Relaxed surfaces of Pb2ClBrF2 (P4/nmm)

Miller indices refer to the conventional cell with roughly a = 4.1 Å, c = 14.8 Å. A slab's termination, or an adsorbate's site, needn't be the most stable one. Unless it was free, the lattice is the bulk crystal's, which may come from another functional.

A (001) slab (2 Br, 2 Cl, 4 F and 4 Pb atoms), relaxed in r2SCAN+rVV10:
12
Lattice="4.1257 0 0 0 4.1257 0 0 0 26.9076" pbc="T T F"
Br 1.031 1.031 7.147
Pb 3.094 3.094 8.437
F 3.094 1.031 9.899
F 1.031 3.094 9.899
Pb 1.031 1.031 11.36
Cl 3.094 3.094 12.388
Cl 1.031 1.031 14.519
Pb 3.094 3.094 15.547
F 3.094 1.031 17.009
F 1.031 3.094 17.009
Pb 1.031 1.031 18.471
Br 3.094 3.094 19.76

A (001) slab (2 Br, 2 Cl, 4 F and 4 Pb atoms), relaxed in r2SCAN+rVV10:
12
Lattice="4.1257 0 0 0 4.1257 0 0 0 27.0895" pbc="T T F"
Cl 1.031 1.031 7.181
Pb 3.094 3.094 8.233
F 3.094 1.031 9.691
F 1.031 3.094 9.691
Pb 1.031 1.031 11.156
Br 3.094 3.094 12.38
Br 1.031 1.031 14.709
Pb 3.094 3.094 15.934
F 3.094 1.031 17.399
F 1.031 3.094 17.399
Pb 1.031 1.031 18.857
Cl 3.094 3.094 19.909

A (001) slab (4 Br, 4 Cl, 8 F and 8 Pb atoms), relaxed in r2SCAN+rVV10 with the first 12 atoms held:
24
Lattice="4.1257 0 0 0 4.1257 0 0 0 41.7053" pbc="T T F"
Cl 1.031 1.031 14.518
Pb 3.094 3.094 15.545
F 3.094 1.031 17.006
F 1.031 3.094 17.006
Pb 1.031 1.031 18.473
Br 3.094 3.094 19.698
Br 1.031 1.031 22.008
Pb 3.094 3.094 23.232
F 3.094 1.031 24.7
F 1.031 3.094 24.7
Pb 1.031 1.031 26.161
Cl 3.094 3.094 27.187
Br 1.031 1.031 7.147
Pb 3.094 3.094 8.437
F 3.094 1.031 9.899
F 1.031 3.094 9.899
Pb 1.031 1.031 11.36
Cl 3.094 3.094 12.388
Cl 1.031 1.031 29.317
Pb 3.094 3.094 30.345
F 3.094 1.031 31.806
F 1.031 3.094 31.806
Pb 1.031 1.031 33.268
Br 3.094 3.094 34.558
